Relaxed structures: amorphous Fe63Co19B18

A learned potential made each cell by melting and quenching, and DFT then relaxed it at 0 K.

A cell of the glass, with its volume free (B18Co18Fe62), relaxed in r2SCAN:
98
Lattice="10.1034 0 0 0 10.1034 0 0 0 10.1034" pbc="T T T"
Fe 0.826 2.024 0.038
Co 5.739 2.931 0.144
Fe 2.32 0.016 0.397
Fe 8.158 1.712 0.433
Fe 3.333 2.644 0.416
Fe 5.985 5.485 0.399
Co 8.55 8.977 0.449
Co 9.495 3.909 0.479
Co 4.644 8.189 0.499
Fe 3.483 5.633 0.608
Co 1.892 7.859 0.624
Fe 6.271 9.996 0.582
Fe 1.095 5.471 0.786
Fe 8.373 5.881 1.203
Fe 0.132 0.11 1.415
Co 4.014 0.333 1.785
Fe 7.275 3.659 1.863
Fe 10.023 7.665 2.028
Fe 7.098 7.759 2.051
Fe 5.883 1.667 2.174
Fe 4.591 4.208 2.174
B 3.474 8.429 2.155
Fe 9.454 2.482 2.333
Co 1.942 1.602 2.425
Co 2.184 4.04 2.356
Fe 4.757 6.823 2.493
Fe 8.059 0.196 2.577
B 3.879 2.248 2.552
Fe 2.301 6.555 2.725
Fe 0.022 5.121 2.977
Fe 5.515 9.192 3.039
Fe 1.883 9.318 3.049
Fe 6.488 5.394 3.196
B 0.284 0.915 3.375
B 7.574 2.229 3.364
Fe 8.448 6.664 3.794
Co 9.813 9.196 3.987
Fe 5.608 3.125 4.104
Fe 4.044 0.803 4.193
Fe 0.694 2.923 4.169
Fe 8.196 4.041 4.231
Fe 3.135 3.032 4.276
Fe 3.549 8.113 4.379
Fe 6.515 0.919 4.511
Fe 4.114 5.358 4.527
Fe 0.74 7.228 4.569
Fe 7.622 8.889 4.605
Fe 8.922 1.433 4.827
Fe 5.936 7.057 4.771
Fe 1.691 5.149 4.854
Co 1.583 0.842 4.977
B 9.603 5.487 5.109
B 6.084 4.733 5.4
B 1.681 8.893 5.363
Co 5.441 9.279 5.539
B 3.242 1.73 5.936
Co 8.884 7.461 6.02
Fe 7.134 2.761 6.139
Fe 9.684 3.57 6.15
Fe 2.044 3.393 6.341
Co 7.784 5.336 6.344
Co 2.648 7.065 6.255
Fe 9.928 9.775 6.288
Fe 4.505 3.552 6.411
Fe 3.193 9.746 6.53
B 4.46 7.95 6.568
Fe 5.166 1.292 6.713
B 2.876 5.139 6.753
Fe 7.514 10.082 6.785
Fe 4.789 5.961 6.932
B 8.708 1.654 6.99
Fe 0.336 5.746 7.035
Fe 6.702 7.518 7.015
Co 0.617 1.733 7.234
Fe 0.988 8.069 7.517
Fe 2.943 1.953 8.026
Fe 6.35 4.047 8.064
Fe 5.514 9.276 8.089
Fe 8.774 8.302 8.193
Fe 8.899 3.313 8.344
Co 1.705 10.08 8.35
B 6.133 6.051 8.433
Fe 6.86 1.586 8.517
B 4.878 2.538 8.451
Fe 1.432 3.76 8.64
Fe 3.362 8.213 8.581
Fe 3.881 4.365 8.699
Fe 2.187 6.133 8.671
Fe 9.359 0.532 8.75
Fe 8.153 5.685 8.752
B 0.08 5.134 9.029
B 7.431 9.716 8.972
B 4.613 6.547 9.14
Co 4.381 0.704 9.381
Co 9.97 7.007 9.625
Fe 6.767 7.676 9.579
B 0.396 8.999 9.667
B 7.514 3.908 9.875

A cell of the glass, with its volume free (B18Co20Fe64), relaxed in r2SCAN:
102
Lattice="10.2456 0 0 0 10.2456 0 0 0 10.2456" pbc="T T T"
Fe 9.153 1.144 0.098
Fe 9.343 6.02 0.096
Co 4.244 7.002 0.202
Fe 3.345 4.806 0.702
Co 0.628 9.623 0.669
Co 9.609 3.428 0.765
Co 8.406 8.611 0.783
Co 2.499 2.616 0.863
Fe 6.609 0.526 1.023
Fe 1.469 6.679 0.982
Fe 7.587 4.473 1.2
Co 5.873 8.263 1.186
B 7.945 2.221 1.49
Fe 3.119 8.837 1.464
B 2.281 0.546 1.793
Co 0.588 1.698 1.775
Fe 4.228 1.185 1.895
Fe 5.643 5.714 1.97
Co 7.697 6.859 2.168
B 5.042 9.651 2.246
Fe 1.505 4.205 2.345
Fe 10.061 7.951 2.305
Fe 9.073 0.291 2.378
Fe 9.569 5.344 2.419
Co 4.037 3.616 2.6
Fe 3.305 6.171 2.607
B 7.316 1.227 2.82
Fe 6.251 3.007 2.757
B 2.014 7.916 3.045
Fe 7.231 9.198 3.023
Fe 1.071 9.871 3.151
Fe 8.821 3.041 3.267
Fe 2.407 1.923 3.531
Fe 5.121 7.987 3.538
Fe 1.08 6.168 3.739
Fe 3.314 9.694 3.708
Fe 5.502 0.598 3.941
Fe 7.501 5.009 3.904
Co 0.161 1.6 4.213
B 6.736 6.912 4.173
Fe 8.844 7.292 4.222
Fe 5.018 5.303 4.254
B 9.416 5.416 4.563
Co 9.358 9.612 4.578
Fe 0.55 3.958 4.705
Fe 2.874 4.215 4.677
Fe 3.197 7.079 4.744
Fe 7.848 1.273 4.75
Fe 1.017 8.217 4.947
B 7.356 3.248 4.961
Fe 5.195 2.85 5.239
Fe 7.024 8.813 5.318
Fe 3.451 1.257 5.611
B 1.732 2.471 5.643
B 1.875 5.8 5.65
Fe 1.333 0.197 5.88
Co 5.406 7.041 5.864
Fe 4.301 9.136 5.88
Co 6.395 4.625 6.134
B 9.076 8.156 6.138
Fe 8.901 4.241 6.228
Co 10.242 6.349 6.243
Fe 7.749 6.469 6.177
Fe 6.035 0.598 6.319
Fe 9.891 2.021 6.409
B 3.358 3.116 6.632
Fe 3.859 5.215 6.634
Co 8.546 10.167 6.796
Co 2.314 7.35 6.94
Fe 7.495 2.446 6.972
Fe 1.346 4.333 7.069
Fe 0.366 8.704 7.444
Fe 1.803 2.067 7.743
Fe 6.61 8.542 7.73
Co 2.769 9.852 7.715
B 4.958 9.798 7.778
Fe 4.197 1.434 7.914
Fe 5.535 3.36 7.914
B 9.738 5.178 7.969
Fe 5.749 6.046 8.014
Fe 4.264 7.872 8.131
Fe 8.717 7.237 8.237
B 8.613 1.308 8.31
Co 0.36 0.531 8.528
Fe 7.72 4.751 8.496
Fe 9.651 3.106 8.584
Fe 0.804 6.562 8.64
Fe 6.589 0.638 8.699
Fe 3.335 3.632 8.787
Co 2.996 5.937 8.851
Co 8.634 9.516 9.021
Fe 2.14 8.4 9.469
Fe 7.316 2.671 9.726
Fe 1.148 4.385 9.746
B 10.135 8.072 9.783
B 6.774 9.04 9.816
Fe 2.517 0.67 9.908
B 0.821 2.149 9.893
Fe 4.667 9.709 9.871
Fe 5.552 4.613 10.024
Fe 6.9 6.733 10.02
Fe 4.897 2.24 10.18

A cell of the glass, with its volume free (B18Co18Fe62), relaxed in r2SCAN:
98
Lattice="10.1208 0 0 0 10.1208 0 0 0 10.1208" pbc="T T T"
B 1.118 7.003 0.022
B 2.883 7.268 0.068
Co 8.338 7.474 0.127
B 4.624 7.163 0.357
Fe 9.778 0.176 0.845
Co 7.292 3.878 0.925
Fe 6.267 8.276 1.124
Fe 9.993 5.64 1.223
Fe 9.355 2.648 1.288
Fe 1.394 3.765 1.3
Fe 7.31 0.992 1.433
Fe 4.921 0.302 1.625
Co 0.307 8.074 1.609
Fe 2.348 9.968 1.682
Co 5.29 2.777 1.838
Fe 5.099 5.574 1.792
Fe 2.183 6.42 1.895
B 0.85 1.439 2.106
Co 2.886 2.031 2.093
Fe 7.722 6.258 2.159
Fe 4.025 8.072 2.163
Fe 8.426 8.973 2.4
B 7.651 2.728 2.651
B 0.434 9.843 2.725
Fe 3.215 4.352 2.775
Fe 9.075 4.319 3.009
B 0.992 5.044 2.972
Fe 9.101 1.263 3.258
B 3.916 6.351 3.307
Fe 6.319 4.171 3.509
Co 1.874 8.446 3.523
Fe 6.06 9.087 3.493
Fe 1.028 3.028 3.614
Fe 10.066 6.797 3.608
Fe 3.81 0.058 3.731
Fe 6.235 1.488 3.665
Fe 5.923 6.651 3.962
Fe 1.561 0.831 4.163
Fe 3.831 2.464 4.188
Fe 2.25 6.051 4.349
Co 7.96 7.842 4.311
Fe 9.965 9.26 4.67
Fe 8.046 3.059 4.779
B 2.521 4.081 4.845
Co 8.216 5.624 4.811
Fe 4.043 7.935 4.757
Fe 4.419 4.945 4.915
Fe 7.681 0.035 5.186
Fe 0.381 4.836 5.259
B 2.526 9.352 5.268
Co 5.306 0.204 5.612
Fe 9.706 1.548 5.604
Fe 5.647 2.716 5.739
Fe 1.533 7.596 5.908
Fe 1.551 2.788 5.999
Fe 3.117 1.117 6.16
B 3.561 3.271 6.21
Fe 6.582 4.95 6.166
Fe 9.126 7.705 6.304
Fe 6.5 7.811 6.27
Fe 4.367 6.644 6.688
Fe 2.489 5.133 6.761
Fe 1.113 9.795 6.84
Fe 8.925 3.865 6.95
Fe 7.451 1.945 7.057
Fe 3.852 8.989 7.072
Fe 8.841 10.046 7.304
Co 0.233 5.901 7.413
Co 4.751 4.234 7.495
B 0.895 4.009 7.576
Fe 6.362 10.013 7.74
Fe 4.746 1.745 7.829
Co 0.309 1.977 7.812
B 5.955 5.925 7.915
B 7.853 8.323 7.97
Fe 8.049 6.202 8.058
Fe 2.263 7.416 8.147
Fe 2.689 3.117 8.333
Co 2.516 0.525 8.479
Fe 7 3.954 8.603
Fe 9.923 8.192 8.571
Co 5.993 7.906 8.764
B 0.108 0.214 8.878
Co 4.069 5.987 8.957
Co 8.611 1.847 9.279
Fe 9.71 4.012 9.288
Fe 1.832 5.149 9.396
B 9.826 6.185 9.357
Co 6.254 1.8 9.635
Fe 7.924 9.695 9.621
Fe 4.042 9.097 9.693
Fe 1.545 9.061 9.843
Co 4.78 3.832 9.896
Fe 1.214 1.726 10.049
Fe 6.346 5.92 9.991
B 5.919 9.935 9.952
Fe 3.807 1.662 10.116
B 8.331 5.408 10.075

A cell of the glass, with its volume free (B18Co20Fe64), relaxed in r2SCAN:
102
Lattice="10.2397 0 0 0 10.2397 0 0 0 10.2397" pbc="T T T"
Fe 6.221 6.828 0.056
Fe 0.601 8.394 0.123
Co 2.307 6.761 0.346
Fe 8.704 7.094 0.254
Fe 4.593 2.861 0.624
B 4.172 7.566 0.659
Fe 4.227 5.44 0.958
B 8.383 3.141 1.077
B 1.556 5.065 1.212
Co 7.106 8.878 1.208
Fe 5.892 0.805 1.266
Fe 6.658 4.727 1.326
Fe 8.527 1.09 1.436
Fe 0.358 2.333 1.465
Co 1.137 0.042 1.677
Fe 9.596 4.802 1.699
Fe 3.348 0.864 1.759
Fe 2.63 3.299 1.761
Fe 4.785 8.987 1.988
Fe 9.284 8.97 1.997
Co 0.47 6.792 2.19
Fe 2.54 8.214 2.165
Fe 8.01 6.797 2.425
Fe 6.797 2.699 2.472
Fe 5.464 6.773 2.549
B 4.696 2.222 2.629
Co 2.889 5.914 2.791
B 1.582 1.68 2.988
Fe 4.772 4.286 3.052
B 0.83 8.719 3.225
Fe 9.225 2.856 3.36
Fe 1.274 4.182 3.498
Fe 5.103 0.383 3.698
Fe 10.192 0.381 3.693
Fe 7.698 0.781 3.661
Co 7.221 4.907 3.707
Fe 6.963 8.767 3.833
Fe 2.452 9.955 3.893
Fe 3.186 2.29 4.113
Fe 9.583 5.555 4.173
Co 9.435 8.046 4.173
Fe 4.111 8.169 4.199
B 4.414 6.074 4.276
Fe 5.599 2.488 4.544
B 7.877 6.849 4.482
B 0.883 2.159 4.559
Fe 1.64 7.105 4.57
Co 3.137 4.794 5.052
B 8.596 9.723 5.137
Fe 5.998 7.062 5.203
Fe 7.732 3.084 5.274
B 5.411 9.272 5.256
B 1.168 5.177 5.407
Co 9.396 1.314 5.642
Fe 5.613 4.722 5.61
Fe 10.02 3.644 5.67
Fe 6.785 0.397 5.88
Co 1.665 0.765 5.883
B 4.154 3.101 5.915
Fe 7.93 5.535 6.031
Fe 0.244 9.08 5.965
Fe 4.182 0.872 6.067
Fe 2.051 3.121 6.168
Fe 2.754 8.794 6.198
Co 3.813 6.696 6.323
Co 7.939 8.115 6.3
Fe 10.172 6.623 6.509
Fe 5.98 2.53 6.985
B 8.663 2.545 7.144
Co 5.236 8.69 7.11
Fe 1.811 5.37 7.4
Fe 4.115 4.583 7.467
Fe 8.628 0.225 7.637
B 2.368 1.542 7.612
Fe 6.029 6.47 7.607
Co 0.359 2.048 7.742
Fe 7.302 4.15 7.844
Fe 9.755 4.403 7.831
Co 1.792 7.698 8.085
Fe 1.164 10.011 8.072
Co 5.862 0.566 8.208
B 2.014 3.212 8.23
Fe 8.36 6.436 8.215
Fe 3.538 10.113 8.159
Co 9.68 8.356 8.266
Fe 4.113 2.397 8.416
Co 7.232 8.459 8.724
Fe 3.939 6.898 8.835
Fe 8.84 2.379 9.28
Co 5.504 4.671 9.327
Fe 0.39 6.055 9.444
Fe 2.87 4.424 9.638
Co 7.462 0.384 9.748
Fe 2.219 1.597 9.803
Fe 6.616 2.578 9.817
Fe 0.639 3.609 9.846
Fe 5.236 9.084 9.78
Fe 10.114 0.431 9.889
B 4.304 0.858 9.928
Fe 8.357 4.727 9.923
B 8.753 9.116 10.086
Fe 2.858 9.253 10.218
